Relaxed point defects in Mg2GaSbN4 (Pmn21)

Each is one defect in a periodic cell, named by the atoms that it adds and removes. Nearby atoms may have rearranged, and its site needn't be the most stable one. Unless it was free, the lattice is the bulk crystal's, which may come from another functional.

One N vacancy (Ga8Mg16N31Sb8, charge +3), loosely relaxed in r2SCAN:
63
Lattice="6.55 5.8715 -5.3396 6.55 -5.8715 -5.3396 -6.55 5.8715 -5.3396" pbc="T T T"
N 6.541 4.95 -14.067
Mg 4.869 3.864 -13.356
Mg 8.19 3.895 -13.355
N 3.313 0.922 -11.387
N 9.822 0.916 -11.395
N 3.277 6.798 -11.398
N 6.559 0.883 -11.343
N 1.628 3.987 -11.25
N 4.93 3.966 -11.282
N 8.174 3.961 -11.278
Mg 1.645 1.984 -11.224
N 1.626 9.847 -11.247
Mg 4.932 1.963 -10.695
Mg 8.197 1.959 -10.717
Ga 6.561 4.85 -10.652
Sb 3.291 4.95 -10.667
Mg 1.638 7.842 -10.681
N 3.262 -0.886 -8.673
N 6.546 -0.909 -8.723
N 9.836 -0.876 -8.672
N 6.55 4.928 -8.721
N -0.028 4.971 -8.726
N 3.306 4.996 -8.675
N -1.696 1.939 -8.616
N 4.955 1.913 -8.6
N 8.229 1.94 -8.621
N -1.657 7.776 -8.618
N 1.644 7.784 -8.599
Mg 4.94 -1.991 -8.027
Mg 8.177 -1.923 -8.048
Sb 6.625 0.931 -7.996
Ga 9.765 0.935 -7.989
Mg -1.643 3.939 -8.009
Mg 4.918 3.903 -8.01
Mg 8.19 3.916 -8.005
Ga -3.247 6.807 -8.016
Sb -0.011 6.829 -7.995
Ga 3.266 6.846 -7.997
Ga 3.664 0.745 -7.867
Sb -0.234 0.833 -7.927
Mg 1.63 4.201 -7.94
N 6.522 -4.999 -6.007
N -0.029 0.88 -5.978
N 3.256 0.93 -6.041
N 6.557 0.892 -6.01
N 4.919 -1.893 -5.94
N 1.629 3.94 -5.92
N -1.629 3.972 -5.924
N 4.927 3.96 -5.924
Mg 4.897 -3.898 -5.388
Mg 4.931 1.976 -5.35
Ga 6.543 4.912 -5.366
Sb 3.264 -0.96 -5.311
Ga 6.539 -0.938 -5.335
Mg -1.687 2.008 -5.333
Mg 1.641 1.974 -5.284
Sb -3.273 4.95 -5.345
Ga -0.013 4.929 -5.33
Sb 3.289 4.949 -5.331
N 3.266 -0.886 -3.326
N -1.666 1.906 -3.27
N 1.634 1.911 -3.16
Sb -0.051 0.901 -2.679

One N vacancy (Ga8Mg16N31Sb8, charge +1), loosely relaxed in r2SCAN:
63
Lattice="6.55 5.8715 -5.3396 6.55 -5.8715 -5.3396 -6.55 5.8715 -5.3396" pbc="T T T"
N 6.55 4.948 -14.061
Mg 4.935 3.882 -13.368
Mg 8.165 3.882 -13.368
N 3.264 0.931 -11.382
N 9.834 0.93 -11.382
N 3.266 6.811 -11.394
N 6.549 0.877 -11.35
N 4.918 3.975 -11.271
N 8.181 3.974 -11.271
N 1.629 9.837 -11.271
N 1.62 3.975 -11.239
Mg 1.632 1.955 -10.69
Mg 4.916 1.965 -10.741
Mg 8.182 1.965 -10.741
Ga 6.55 4.921 -10.667
Sb 3.294 4.971 -10.669
Mg 1.641 7.849 -10.668
Ga 0 10.793 -10.673
N 3.266 -0.888 -8.662
N 6.55 -0.912 -8.683
N 9.833 -0.889 -8.662
N 3.253 4.994 -8.673
N 6.55 4.958 -8.718
N -1.638 1.91 -8.598
N 1.636 1.911 -8.598
N 4.891 1.923 -8.627
N 8.207 1.924 -8.627
N -1.628 7.752 -8.581
N 1.625 7.752 -8.58
Mg 4.9 -1.968 -8.047
Mg 8.199 -1.968 -8.047
Sb -0.001 0.912 -7.989
Ga 3.281 0.952 -8.006
Sb 6.55 0.975 -8.048
Ga 9.817 0.951 -8.007
Mg -1.765 3.834 -7.959
Mg 1.764 3.834 -7.958
Mg 4.922 3.918 -8.028
Mg 8.178 3.919 -8.028
Sb -0.001 6.642 -8.04
Ga -3.263 6.842 -7.992
Ga 3.262 6.842 -7.993
N 3.283 0.94 -6.054
N 6.55 -4.983 -5.999
N -0.001 0.888 -5.995
N 6.55 0.926 -6.029
N 4.93 -1.897 -5.899
N -1.622 3.972 -5.917
N 1.622 3.973 -5.916
N 4.921 3.966 -5.931
Ga 6.55 -0.929 -5.637
Mg 4.916 -3.917 -5.351
Sb 3.255 -0.901 -5.33
Mg -1.638 1.964 -5.345
Mg 1.637 1.964 -5.345
Mg 4.908 1.977 -5.329
Ga -0.001 4.939 -5.309
Sb -3.286 4.958 -5.321
Sb 3.286 4.958 -5.321
N 3.296 -0.877 -3.334
N -1.653 1.911 -3.254
N 1.652 1.91 -3.254
Sb -0.001 0.936 -2.653

One N vacancy (Ga8Mg16N31Sb8, charge -1), loosely relaxed in r2SCAN:
63
Lattice="6.55 5.8715 -5.3396 6.55 -5.8715 -5.3396 -6.55 5.8715 -5.3396" pbc="T T T"
N 6.549 4.964 -14.067
Mg 4.915 3.927 -13.357
Mg 8.183 3.926 -13.357
N 3.276 0.93 -11.394
N 9.824 0.93 -11.394
N 3.269 6.81 -11.387
N 1.699 3.922 -11.342
N 4.935 3.991 -11.253
N 8.167 3.99 -11.254
N 1.627 9.827 -11.279
N 6.549 0.977 -11.218
Mg 1.645 1.96 -10.702
Mg 4.903 1.992 -10.667
Mg 8.195 1.992 -10.667
Ga 6.551 4.937 -10.667
Sb 3.269 4.951 -10.69
Mg 1.615 7.813 -10.654
Ga 0.001 4.699 -10.532
N 3.281 -0.889 -8.702
N 6.55 -0.942 -8.714
N 9.818 -0.887 -8.702
N 6.55 4.949 -8.71
N 3.225 4.999 -8.682
N -1.673 1.891 -8.607
N 1.673 1.89 -8.608
N 4.914 1.902 -8.557
N 8.183 1.902 -8.557
N -1.652 7.838 -8.569
N 1.647 7.836 -8.569
Mg 4.903 -1.977 -8.062
Mg 8.197 -1.976 -8.062
Mg -1.58 3.9 -8.108
Mg 1.58 3.899 -8.109
Sb 0 0.944 -8.016
Ga 3.291 0.945 -8.001
Ga 9.807 0.946 -8
Mg 4.898 3.911 -8.031
Mg 8.202 3.911 -8.031
Ga -3.245 6.862 -8.013
Ga 3.242 6.862 -8.012
Sb 6.549 0.892 -7.936
Sb -0.003 6.748 -7.929
N 6.549 -4.983 -6.012
N 4.851 -1.95 -6.002
N -0.001 0.902 -6.015
N 3.28 0.939 -6.048
N -1.593 3.989 -5.99
N 1.593 3.989 -5.991
N 6.549 0.77 -5.923
N 4.923 3.956 -5.94
Mg 4.905 -3.911 -5.362
Mg -1.639 1.983 -5.388
Mg 1.637 1.983 -5.389
Sb -3.266 4.945 -5.362
Sb 3.265 4.945 -5.362
Sb 3.281 -0.92 -5.35
Mg 4.934 1.943 -5.313
Ga 6.55 4.915 -5.341
Ga 0 4.989 -5.322
N 3.325 -0.873 -3.342
N -1.651 1.898 -3.292
N 1.649 1.899 -3.294
Sb 0 0.936 -2.674

One N vacancy (Ga8Mg16N31Sb8, charge +2, atomic moments summing to 0.6 μB), loosely relaxed in r2SCAN:
63
Lattice="6.55 5.8715 -5.3396 6.55 -5.8715 -5.3396 -6.55 5.8715 -5.3396" pbc="T T T"
N 6.545 4.985 -14.06
Mg 4.902 3.918 -13.359
Mg 8.169 3.904 -13.362
Ga 3.273 6.816 -13.333
N 3.303 0.921 -11.378
N 9.82 0.915 -11.397
N 3.268 6.791 -11.391
N 6.555 0.88 -11.337
N 4.922 3.962 -11.275
N 8.175 3.956 -11.277
N 1.622 9.845 -11.254
Mg 1.629 1.973 -11.154
N 1.62 3.98 -11.243
Mg 4.927 1.965 -10.696
Mg 8.195 1.958 -10.708
Sb 3.287 4.948 -10.664
Ga 6.556 4.892 -10.688
Mg 1.638 7.84 -10.684
N 3.267 -0.898 -8.672
N 6.543 -0.916 -8.718
N 9.825 -0.879 -8.675
N 6.544 4.93 -8.738
N -0.035 4.971 -8.721
N 3.283 4.978 -8.668
N -1.687 1.933 -8.599
N 4.94 1.907 -8.597
N 8.231 1.928 -8.61
N -1.657 7.795 -8.599
N 1.641 7.783 -8.599
Mg 4.932 -2.003 -8.029
Mg 8.181 -1.931 -8.038
Sb 6.622 0.928 -7.995
Sb -0.035 0.966 -8.003
Mg -1.653 3.922 -8.015
Mg 4.918 3.905 -8.014
Mg 8.181 3.915 -8.015
Mg 1.608 4.117 -7.96
Ga -3.255 6.821 -8.01
Sb -0.012 6.826 -7.991
Ga 3.261 6.835 -8
Ga 3.61 0.76 -7.877
N 6.513 -5.001 -6.017
N -0.013 0.881 -5.998
N 3.264 0.926 -6.032
N 6.55 0.889 -6.005
N 4.915 -1.901 -5.939
N 1.626 3.939 -5.921
N -1.63 3.97 -5.924
N 4.925 3.96 -5.925
Mg 4.892 -3.907 -5.356
Mg -1.661 1.979 -5.373
Sb 3.261 -0.96 -5.308
Ga 6.531 -0.942 -5.329
Mg 1.628 1.963 -5.29
Mg 4.927 1.979 -5.338
Sb -3.275 4.941 -5.345
Ga -0.011 4.922 -5.329
Sb 3.284 4.946 -5.331
Ga 6.538 4.917 -5.335
N 3.262 -0.877 -3.322
N -1.669 1.894 -3.287
N 1.63 1.913 -3.168
Sb -0.049 0.896 -2.684

One Mg vacancy (Ga8Mg15N32Sb8, charge -2), loosely relaxed in r2SCAN:
63
Lattice="6.55 5.8715 -5.3396 6.55 -5.8715 -5.3396 -6.55 5.8715 -5.3396" pbc="T T T"
N 6.551 4.935 -14.067
Mg 4.916 3.915 -13.362
Mg 8.19 3.911 -13.38
Ga 3.29 6.829 -13.329
N 3.345 0.873 -11.448
N 9.824 0.947 -11.379
N 3.3 6.819 -11.38
N 6.546 0.908 -11.327
N 4.911 3.961 -11.27
N 8.177 3.956 -11.285
N 1.608 4.099 -11.328
N 1.633 9.804 -11.271
Mg 4.841 1.965 -10.693
Mg 8.188 1.97 -10.691
Ga 0.019 4.921 -10.674
Sb 3.247 4.939 -10.683
Ga 6.537 4.914 -10.674
Mg 1.651 7.824 -10.694
N 3.28 -0.891 -8.683
N 6.556 -0.922 -8.717
N 9.828 -0.883 -8.671
N 6.558 4.936 -8.728
N -0.011 4.964 -8.708
N 3.282 5 -8.671
N -1.641 1.908 -8.607
N 4.908 1.904 -8.598
N 8.203 1.904 -8.599
N -1.646 7.793 -8.608
N 1.65 7.777 -8.596
N 1.673 1.938 -8.362
Mg 1.637 3.915 -8.054
Mg 4.92 -1.967 -8.04
Mg 8.192 -2.001 -8.006
Sb 0.033 0.936 -8.028
Sb 6.553 0.927 -7.99
Ga 3.266 0.953 -8.007
Mg -1.628 3.901 -8.007
Mg 4.914 3.911 -8.03
Mg 8.184 3.903 -8.023
Ga -3.29 6.821 -7.996
Sb -0.011 6.814 -7.987
Ga 3.297 6.834 -7.996
N 6.46 -5.083 -6.026
N -0.022 0.854 -6.014
N 3.301 0.892 -6.035
N 6.538 0.917 -5.996
N 4.935 -1.907 -5.941
N -1.616 3.943 -5.913
N 4.896 3.932 -5.933
N 1.625 4.004 -5.932
Mg 4.975 -3.907 -5.363
Mg 1.633 1.957 -5.45
Sb -3.286 4.972 -5.354
Sb 3.281 -0.948 -5.33
Mg -1.616 1.953 -5.343
Mg 4.897 1.957 -5.349
Ga -0.009 4.927 -5.331
Ga 6.553 4.9 -5.349
Sb 3.281 4.959 -5.331
N 3.279 -0.913 -3.338
N -1.628 1.908 -3.256
N 1.653 1.891 -3.332
Sb 0.031 0.919 -2.622

One Mg vacancy (Ga8Mg15N32Sb8, charge -1, atomic moments summing to 0.7 μB), loosely relaxed in r2SCAN:
63
Lattice="6.55 5.8715 -5.3396 6.55 -5.8715 -5.3396 -6.55 5.8715 -5.3396" pbc="T T T"
N 6.551 4.936 -14.053
Mg 4.911 3.915 -13.351
Mg 8.188 3.909 -13.359
Ga 3.289 6.83 -13.329
N 9.867 0.947 -11.381
N 3.295 6.821 -11.382
N 6.517 0.908 -11.329
N 4.907 3.962 -11.264
N 8.177 3.955 -11.271
N 1.609 4.08 -11.321
N 1.628 9.802 -11.271
Mg 4.824 1.987 -10.675
Mg 8.193 1.966 -10.694
Ga 0.024 4.926 -10.678
Sb 3.24 4.943 -10.684
Ga 6.534 4.905 -10.674
Mg 1.649 7.816 -10.69
Ga 0.01 10.736 -10.657
N 3.277 -0.893 -8.674
N 6.554 -0.923 -8.718
N 9.831 -0.882 -8.67
N 6.557 4.927 -8.721
N -0.013 4.965 -8.714
N 3.283 5.001 -8.673
N -1.634 1.905 -8.6
N 4.901 1.9 -8.594
N 8.204 1.898 -8.606
N -1.648 7.793 -8.604
N 1.651 7.78 -8.588
N 1.668 1.932 -8.376
Mg 1.636 3.913 -8.07
Mg 4.925 -1.961 -8.027
Mg 8.192 -1.988 -8.003
Sb 0.037 0.938 -8.007
Sb 6.553 0.927 -7.993
Ga 3.262 0.956 -7.998
Mg -1.624 3.901 -8.016
Mg 4.905 3.907 -8.033
Mg 8.187 3.891 -8.027
Sb -0.009 6.808 -7.992
Ga 3.293 6.827 -8.001
N -3.241 6.732 -6.124
N -0.025 0.852 -5.996
N 3.304 0.897 -6.031
N 6.539 0.919 -5.998
N 4.936 -1.898 -5.937
N -1.619 3.956 -5.92
N 1.625 4.011 -5.942
N 4.908 3.956 -5.934
Mg 1.635 1.965 -5.473
Mg -1.625 1.955 -5.351
Mg 4.903 1.964 -5.354
Mg 4.992 -3.872 -5.338
Sb 3.282 -0.942 -5.328
Sb -3.289 4.929 -5.33
Ga -0.004 4.929 -5.325
Sb 3.274 4.959 -5.324
N 3.276 -0.911 -3.333
N -1.629 1.912 -3.252
N 1.662 1.903 -3.341
Sb 0.039 0.925 -2.701
Ga 3.262 0.95 -2.704
N -0.061 0.778 -0.708

One Ga vacancy (Ga7Mg16N32Sb8, charge -3), loosely relaxed in r2SCAN:
63
Lattice="6.55 5.8715 -5.3396 6.55 -5.8715 -5.3396 -6.55 5.8715 -5.3396" pbc="T T T"
N 6.551 4.94 -14.057
Mg 4.906 3.907 -13.335
Mg 8.196 3.907 -13.335
N 3.281 0.906 -11.398
N 9.82 0.905 -11.399
N 1.88 3.793 -11.372
N 3.29 6.799 -11.388
N 6.551 0.939 -11.332
N 4.98 4.007 -11.258
N 8.12 4.008 -11.258
N 1.64 9.841 -11.273
Mg 1.653 1.964 -10.688
Mg 4.903 1.997 -10.727
Mg 8.199 1.997 -10.727
Sb 3.257 4.916 -10.689
Ga 6.55 4.935 -10.654
Mg 1.643 7.826 -10.689
Ga 0.001 10.762 -10.676
N 3.266 -0.88 -8.683
N 6.551 -0.899 -8.742
N 9.836 -0.881 -8.682
N 4.875 1.911 -8.651
N 8.226 1.911 -8.652
N 6.551 4.949 -8.69
N 3.298 4.99 -8.671
N -1.648 1.893 -8.593
N 1.648 1.892 -8.592
N -1.656 7.796 -8.587
N 1.657 7.796 -8.587
N 0.001 4.912 -8.508
Mg -1.629 3.921 -8.061
Mg 1.63 3.921 -8.061
Mg 4.924 -1.947 -8.002
Mg 8.177 -1.947 -8.002
Sb 0 0.926 -7.996
Ga 3.29 0.956 -7.999
Sb 6.551 0.956 -7.961
Ga 9.811 0.956 -8
Mg 4.914 3.889 -8.03
Mg 8.188 3.889 -8.031
Sb 0.001 6.748 -8.021
Ga -3.273 6.826 -8.008
Ga 3.275 6.826 -8.009
N 6.551 1.146 -6.058
N 6.55 -5 -5.987
N 4.672 -2.079 -6.034
N 0.001 0.91 -5.999
N 3.261 0.926 -6.048
N -1.635 3.949 -5.922
N 1.637 3.948 -5.922
N 4.912 3.97 -5.933
Sb 3.295 -0.96 -5.351
Mg -1.641 1.962 -5.361
Mg 1.642 1.962 -5.361
Ga 0.001 4.954 -5.37
Mg 4.897 -3.907 -5.349
Mg 4.908 1.955 -5.349
Sb -3.266 4.942 -5.333
Sb 3.267 4.942 -5.333
N 3.253 -0.881 -3.333
N -1.636 1.899 -3.28
N 1.637 1.899 -3.279
Sb 0 0.931 -2.648

One Ga vacancy (Ga7Mg16N32Sb8, charge -2, atomic moments summing to 0.7 μB), loosely relaxed in r2SCAN:
63
Lattice="6.55 5.8715 -5.3396 6.55 -5.8715 -5.3396 -6.55 5.8715 -5.3396" pbc="T T T"
N 6.551 4.931 -14.064
Mg 4.898 3.92 -13.345
Mg 8.204 3.92 -13.344
N 3.288 0.911 -11.398
N 6.551 0.915 -11.361
N 9.813 0.91 -11.398
N 3.295 6.797 -11.394
N 1.852 3.81 -11.33
N 4.983 4 -11.266
N 8.117 4.001 -11.265
N 1.647 9.844 -11.278
Mg 1.65 1.957 -10.694
Mg 4.901 1.996 -10.715
Mg 8.2 1.996 -10.714
Sb 3.273 4.918 -10.691
Ga 6.55 4.933 -10.659
Mg 1.655 7.835 -10.703
N 3.284 -0.888 -8.687
N 6.55 -0.9 -8.729
N 9.817 -0.888 -8.686
N 3.301 4.998 -8.676
N 6.55 4.953 -8.698
N -1.648 1.876 -8.603
N 1.65 1.876 -8.603
N 4.89 1.905 -8.639
N 8.211 1.905 -8.639
N -1.667 7.799 -8.6
N 1.668 7.799 -8.6
N 0.002 4.912 -8.459
Mg -1.687 3.878 -8.078
Mg 1.689 3.878 -8.076
Mg 4.931 -1.947 -7.974
Mg 8.169 -1.947 -7.974
Sb 0.001 0.913 -7.997
Ga 3.295 0.948 -8.005
Ga 9.806 0.949 -8.005
Mg 4.921 3.894 -8.031
Mg 8.181 3.894 -8.032
Sb 0.001 6.843 -8.026
Ga 3.291 6.826 -8.003
Sb 6.55 0.947 -7.93
N 3.256 0.924 -6.053
N 6.55 -5.002 -5.995
N 4.7 -2.061 -5.993
N 0.001 0.906 -6.001
N 6.551 1.133 -6.015
N -1.618 3.958 -5.954
N 1.62 3.958 -5.953
N 4.905 3.972 -5.937
Mg 4.9 -3.914 -5.355
Sb 3.281 -0.957 -5.354
Mg -1.636 1.966 -5.365
Mg 1.637 1.966 -5.364
Mg 4.896 1.963 -5.364
Sb -3.259 4.943 -5.34
Ga 0.001 4.941 -5.342
Sb 3.26 4.943 -5.339
Ga 6.551 4.891 -5.343
N 3.25 -0.873 -3.338
N -1.637 1.911 -3.28
N 1.638 1.912 -3.279
Sb 0 0.933 -2.653
Ga 3.26 0.954 -2.664

One Sb vacancy (Ga8Mg16N32Sb7, charge -5), loosely relaxed in r2SCAN:
63
Lattice="6.55 5.8715 -5.3396 6.55 -5.8715 -5.3396 -6.55 5.8715 -5.3396" pbc="T T T"
N 6.553 4.743 -14.197
Mg 4.968 3.988 -13.389
Mg 8.138 3.988 -13.39
Ga 3.353 6.87 -13.383
N 3.286 0.902 -11.395
N 9.821 0.902 -11.396
N 3.256 6.773 -11.395
N 6.553 0.917 -11.322
N 4.904 3.932 -11.269
N 8.204 3.931 -11.27
N 1.602 3.988 -11.29
N 1.708 9.795 -11.322
Mg 1.58 1.906 -10.657
Mg 4.869 1.953 -10.652
Mg 8.237 1.953 -10.653
Sb 3.264 4.934 -10.661
Mg 1.656 7.851 -10.669
Ga 0.002 10.824 -10.672
Ga 0.003 4.923 -10.646
Ga 6.554 4.856 -10.608
N 3.306 -0.894 -8.664
N 6.553 -0.947 -8.701
N 9.8 -0.895 -8.665
N -1.929 2.106 -8.717
N 1.937 2.106 -8.717
N 0.004 4.992 -8.696
N 3.286 5.035 -8.674
N 4.943 1.849 -8.591
N 8.162 1.849 -8.592
N 6.553 4.735 -8.633
N -1.66 7.787 -8.578
N 1.667 7.788 -8.579
Mg 4.912 -1.972 -8.017
Mg 8.194 -1.972 -8.017
Sb 6.553 0.911 -7.975
Ga 3.202 0.998 -8.042
Mg 4.853 3.838 -8.028
Mg 8.254 3.838 -8.028
Mg -1.635 3.892 -8.035
Mg 1.643 3.893 -8.035
Ga -3.29 6.854 -7.993
Sb 0.004 6.853 -7.988
Ga 3.297 6.855 -7.995
N 3.301 0.902 -6.055
N 6.553 0.901 -5.961
N 4.848 3.923 -5.983
N 4.955 -1.884 -5.95
N -1.599 3.993 -5.929
N 1.605 3.993 -5.929
Mg -1.633 1.952 -5.429
Mg 1.64 1.953 -5.428
Mg 4.976 -3.966 -5.318
Sb 3.292 -0.937 -5.322
Mg 4.901 1.979 -5.329
Sb -3.272 4.935 -5.319
Ga 0.003 4.93 -5.318
Sb 3.278 4.935 -5.319
N 0.003 0.86 -5.207
N 3.271 -0.837 -3.335
N -1.731 1.971 -3.26
N 1.737 1.971 -3.258
Sb 0.003 0.883 -3.008
N 0.004 0.854 -0.887

One Sb vacancy (Ga8Mg16N32Sb7, charge -4, atomic moments summing to 0.7 μB), loosely relaxed in r2SCAN:
63
Lattice="6.55 5.8715 -5.3396 6.55 -5.8715 -5.3396 -6.55 5.8715 -5.3396" pbc="T T T"
N 6.562 4.799 -14.189
Mg 4.979 3.994 -13.393
Mg 8.136 3.974 -13.397
Ga 3.343 6.851 -13.376
N 3.29 0.904 -11.379
N 9.816 0.896 -11.389
N 3.262 6.784 -11.4
N 6.556 0.905 -11.323
N 4.911 3.938 -11.278
N 8.201 3.936 -11.281
N 1.611 3.98 -11.268
N 1.701 9.799 -11.319
Mg 1.569 1.898 -10.709
Mg 4.888 1.958 -10.674
Mg 8.226 1.956 -10.672
Ga 0.002 4.926 -10.651
Sb 3.279 4.942 -10.672
Mg 1.651 7.85 -10.673
Ga 0.006 10.827 -10.68
Ga 6.557 4.868 -10.618
N 3.305 -0.903 -8.664
N 6.551 -0.938 -8.698
N 9.802 -0.894 -8.658
N -1.914 2.096 -8.724
N 1.904 2.067 -8.717
N 0.001 4.991 -8.7
N 3.28 5.003 -8.679
N 4.914 1.867 -8.602
N 8.174 1.865 -8.602
N 6.556 4.748 -8.643
N -1.655 7.791 -8.576
N 1.668 7.777 -8.584
Mg 4.913 -1.978 -8.011
Mg 8.194 -1.968 -8.004
Sb 6.547 0.921 -7.985
Ga 3.218 0.958 -8.026
Mg -1.632 3.911 -8.03
Mg 1.625 3.902 -8.026
Mg 4.876 3.857 -8.019
Mg 8.241 3.856 -8.025
Ga 3.291 6.835 -7.99
Ga -3.283 6.854 -7.982
Sb 0.005 6.852 -7.989
N 3.293 0.911 -6.055
N 6.551 0.901 -5.977
N 4.86 3.926 -5.972
N 4.947 -1.887 -5.939
N -1.6 3.987 -5.929
N 1.611 3.983 -5.928
Mg 4.975 -3.968 -5.362
Mg -1.638 1.959 -5.397
Mg 1.647 1.96 -5.383
Sb 3.282 -0.936 -5.326
Mg 4.904 1.978 -5.327
Sb -3.274 4.928 -5.32
Ga 0.005 4.923 -5.316
Sb 3.283 4.93 -5.313
N 0.005 0.872 -5.208
N 3.274 -0.843 -3.336
N -1.739 1.961 -3.245
N 1.741 1.971 -3.235
Sb 0.004 0.888 -3.008
N -0.003 0.847 -0.891

One interstitial N atom (Ga8Mg16N33Sb8, charge +1, atomic moments summing to 1.4 μB), loosely relaxed in r2SCAN:
65
Lattice="6.55 5.8715 -5.3396 6.55 -5.8715 -5.3396 -6.55 5.8715 -5.3396" pbc="T T T"
N 6.517 4.952 -14.073
Mg 4.891 3.913 -13.405
Mg 8.135 3.904 -13.369
Ga 3.323 6.828 -13.345
N 3.232 0.925 -11.418
N 6.538 0.882 -11.366
N 9.803 0.933 -11.406
N 3.251 6.81 -11.398
N 1.612 3.968 -11.281
N 4.9 4.005 -11.315
N 8.148 3.977 -11.277
N 1.597 9.844 -11.282
Mg 4.887 1.997 -10.925
Mg 1.609 1.965 -10.686
Mg 8.17 1.973 -10.715
Ga -0.019 4.883 -10.657
Ga 6.52 4.934 -10.676
Sb 3.257 4.962 -10.678
Mg 1.645 7.867 -10.674
N 4.205 2.133 -8.766
N 5.495 2.166 -8.76
N 3.24 -0.881 -8.685
N 6.549 -0.941 -8.734
N 9.8 -0.881 -8.679
N -0.02 4.937 -8.721
N 3.229 5.039 -8.685
N 6.546 5 -8.73
N -1.692 1.934 -8.63
N 1.492 1.906 -8.6
N 8.305 1.917 -8.616
N -1.663 7.773 -8.594
N 1.622 7.801 -8.606
Mg 8.202 -2.005 -8.033
Mg 4.886 -1.937 -8.026
Sb -0.112 0.923 -7.997
Mg -1.658 3.911 -8.022
Mg 1.623 3.902 -8.036
Mg 8.156 3.92 -8.038
Mg 4.893 4.107 -7.986
Sb -0.002 6.788 -8.023
Ga 3.249 6.866 -8.011
Sb 6.829 0.819 -7.935
Ga 2.946 0.851 -7.942
N 3.248 0.924 -6.057
N 6.524 -4.974 -6.015
N -0.041 0.896 -6.004
N 6.548 0.884 -5.985
N 4.903 -1.894 -5.941
N -1.65 3.974 -5.924
N 1.607 3.967 -5.944
N 4.894 3.967 -5.934
Mg 4.884 -3.899 -5.381
Mg 1.598 1.977 -5.367
Mg 4.886 1.971 -5.356
Ga -0.016 4.921 -5.366
Sb -3.305 4.955 -5.356
Sb 3.252 -0.94 -5.323
Mg -1.668 1.977 -5.341
Ga 6.527 4.933 -5.344
Sb 3.241 4.961 -5.337
N 3.258 -0.888 -3.335
N -1.67 1.946 -3.257
N 1.643 1.912 -3.288
Ga 3.247 0.945 -2.689
Sb -0.014 0.972 -2.67

One interstitial N atom (Ga8Mg16N33Sb8, charge +3), loosely relaxed in r2SCAN:
65
Lattice="6.55 5.8715 -5.3396 6.55 -5.8715 -5.3396 -6.55 5.8715 -5.3396" pbc="T T T"
N 6.584 5.005 -14.046
Mg 4.93 3.937 -13.635
Mg 8.143 3.95 -13.342
Ga 3.242 6.879 -13.312
N 5.015 4.067 -11.58
N 3.214 0.926 -11.407
N 6.546 0.89 -11.346
N 9.801 0.967 -11.346
N 1.585 3.939 -11.337
N 8.163 3.968 -11.255
N 3.237 6.771 -11.326
N 1.607 9.852 -11.252
Mg 4.881 2.053 -11.238
Sb 3.315 4.832 -10.967
Mg 1.604 1.953 -10.67
Ga 6.54 4.938 -10.691
Mg 1.614 7.85 -10.694
Mg 8.125 2.003 -10.649
Ga 0.053 10.862 -10.603
N 4.339 2.771 -9.303
N 3.601 3.832 -9.024
N 3.268 -0.872 -8.659
N 6.508 -0.894 -8.749
N 0.109 4.921 -8.738
N 6.495 4.978 -8.707
N 9.744 -0.828 -8.623
N -1.707 1.933 -8.562
N 1.559 1.856 -8.569
N 8.151 1.957 -8.568
N 1.65 7.802 -8.606
N -1.637 7.733 -8.53
N 4.74 2.079 -8.216
Mg 8.126 -1.981 -8.074
Mg 4.909 -1.902 -8.004
Sb 6.582 0.899 -7.983
Mg 1.627 3.782 -7.982
Mg -1.619 3.928 -8.011
Mg 8.181 3.952 -8.002
Sb 0.037 6.755 -8.001
Ga 3.027 0.838 -7.867
Sb -0.097 0.93 -7.932
Ga 3.271 7.279 -7.826
Mg 5.102 4.062 -7.604
N 6.51 -4.966 -6.002
N 3.226 0.897 -5.982
N 6.508 0.899 -6.009
N 4.917 -1.907 -5.919
N -0.035 0.917 -5.947
N -1.648 3.973 -5.922
N 1.614 3.986 -5.931
N 4.9 4.002 -5.642
Ga 6.543 -0.964 -5.351
Ga -0.043 4.927 -5.359
Mg 4.919 -3.882 -5.294
Sb 3.263 -0.962 -5.287
Mg 4.858 1.935 -5.306
Mg -1.678 1.978 -5.337
Mg 1.603 1.975 -5.334
Sb -3.286 4.964 -5.33
Sb 3.199 4.993 -5.266
N 3.28 -0.897 -3.306
N 1.635 1.913 -3.273
N -1.661 1.948 -3.249
Ga 3.232 0.926 -2.677
Sb 0.004 0.962 -2.645

One interstitial N atom (Ga8Mg16N33Sb8, charge -1), loosely relaxed in r2SCAN:
65
Lattice="6.55 5.8715 -5.3396 6.55 -5.8715 -5.3396 -6.55 5.8715 -5.3396" pbc="T T T"
N 6.483 4.926 -14.058
Mg 8.155 3.964 -13.359
Mg 4.851 3.894 -13.348
N 3.253 0.897 -11.443
N 9.812 0.956 -11.377
N 3.236 6.791 -11.368
N 6.507 0.915 -11.33
N 1.589 4.005 -11.327
N 4.871 3.955 -11.252
N 8.147 3.969 -11.267
N 1.6 9.829 -11.26
Mg 1.637 1.993 -10.709
Mg 8.162 1.973 -10.689
Ga 6.505 4.892 -10.652
Mg 1.618 7.841 -10.66
Mg 4.829 1.959 -10.637
Ga -0.009 4.921 -10.643
Sb 3.221 4.941 -10.634
N 0.912 2.258 -8.794
N 2.419 2.27 -8.798
N 3.271 -0.883 -8.675
N 6.542 -0.935 -8.722
N 9.785 -0.897 -8.674
N 6.507 4.916 -8.709
N -0.022 5.034 -8.702
N 3.268 5.111 -8.653
N -1.829 1.892 -8.586
N 5.047 1.894 -8.578
N 8.196 1.911 -8.603
N -1.695 7.801 -8.619
N 1.617 7.849 -8.572
Mg 8.161 -1.993 -8.057
Mg 4.913 -1.952 -8.014
Sb -0.215 0.903 -7.974
Sb 6.609 0.905 -7.973
Ga 9.742 0.937 -7.976
Ga 3.436 0.954 -7.992
Mg -1.602 3.886 -8.04
Mg 4.816 3.875 -8.044
Mg 8.159 3.896 -8.017
Mg 1.636 3.996 -8.014
Sb -0.036 6.863 -7.988
Ga 3.258 6.904 -7.99
N 6.538 -5.003 -6.032
N -0.053 0.863 -5.973
N 3.259 0.907 -6.046
N 6.542 0.89 -5.976
N 4.912 -1.905 -5.918
N -1.643 3.962 -5.936
N 1.6 3.982 -5.921
N 4.883 3.968 -5.944
Mg 1.609 1.961 -5.396
Mg 4.891 1.97 -5.369
Mg 4.932 -3.904 -5.321
Sb 3.254 -0.941 -5.32
Mg -1.684 1.969 -5.342
Sb -3.296 4.947 -5.343
Ga -0.029 4.935 -5.336
Ga 6.514 4.916 -5.343
Sb 3.251 4.966 -5.332
N 3.262 -0.915 -3.329
N -1.654 1.947 -3.258
N 1.621 1.879 -3.295
Sb -0.032 0.908 -2.678
Ga 3.251 0.931 -2.693
